Relaxed crystal structures

KBaHfTaO6 (P4/nmm), relaxed in r2SCAN:
{"group": "P4/nmm", "origin": 1, "cell": {"a": 5.786, "c": 8.2}, "sites": [["Ta", "2a", 0, 0, 0], ["Hf", "2b", 0, 0, 0.5], ["K", "2c", 0, 0.5, 0.2543], ["Ba", "2c", 0, 0.5, 0.7417], ["O", "4d", 0.25, 0.25, 0], ["O", "4e", 0.25, 0.25, 0.5], ["O", "4f", 0, 0, 0.2386]]}

KSrTiTaO6 (F-43m), relaxed in r2SCAN:
{"group": "F-43m", "cell": {"a": 7.905}, "sites": [["K", "4c", 0.25, 0.25, 0.25], ["Sr", "4d", 0.75, 0.75, 0.75], ["Ti", "4b", 0.5, 0.5, 0.5], ["Ta", "4a", 0, 0, 0], ["O", "24f", 0.2512, 0, 0]]}

K3NaTa4O12 (Im-3m), relaxed in r2SCAN:
{"group": "Im-3m", "cell": {"a": 7.958}, "sites": [["Na", "2a", 0, 0, 0], ["K", "6b", 0, 0.5, 0.5], ["Ta", "8c", 0.25, 0.25, 0.25], ["O", "24h", 0, 0.249, 0.249]]}
